Y2BiP3 (P-6m2)

This crystal was built from Y2InAs3 (P-6m2; itself a randomly generated crystal) by replacing As by P, then replacing In by Tl, then replacing Tl by Bi.

How was it computed?
PBEsol: plane-wave DFT (GPAW), gave the structure
PET-MAD-S 1.6: machine-learned potential, relaxed for itself
r2SCAN: meta-GGA DFT (VASP), at the PBEsol geometry

Computing times, on virtual CPUs of a shared server
Method | k-points | One run
PBEsol (GPAW) | 11×11×4 | 2.1 min on 2 CPUs
r2SCAN (VASP) | 11×11×4 | not given
PET-MAD-S 1.6 | n/a | under 1 s on 1 CPU
One run is the wall time to compute the 6-atom cell from scratch, at fixed geometry with those k-points, plus any analysis of its bands, orbitals and charges, which differs between methods.

The density of states is a broadened average over interpolated bands, and can be 20% or more from the value at the Fermi level itself. The orbitals' densities at the program's own Fermi level add up to more than the PBEsol density of states. Two such values in three are over 10% too low, and some by half. The formation energy's elemental references include orthorhombic P.

What does the calculation predict?
Method | Formation energy (eV/atom) | Volume per atom (Å³) | Bulk modulus (GPa) | Density of states at E_F (states/eV per atom)
PBEsol | −0.869 | 23.44 | n/a | 0.17
PET-MAD-S 1.6 | −0.999 | 24.22 | 78 | n/a
r2SCAN | n/a | n/a | n/a | 0.10

It has no band gap in PBEsol, and the states at the Fermi level are mainly P p and Y d.

What is known of its stability?
At 0 K, PET-MAD-S 1.6 finds a vibration that is very soft or unstable.

Where are the atoms?
data_Y2BiP3
_symmetry_space_group_name_H-M 'P-6m2'
_symmetry_Int_Tables_number 187
_cell_length_a 3.927
_cell_length_b 3.927
_cell_length_c 10.532
_cell_angle_alpha 90
_cell_angle_beta 90
_cell_angle_gamma 120
loop_
_atom_site_label
_atom_site_fract_x
_atom_site_fract_y
_atom_site_fract_z
P1 0.3333 0.6667 0.3225
P2 0 0 0
Y1 0.6667 0.3333 0.1641
Bi1 0.6667 0.3333 0.5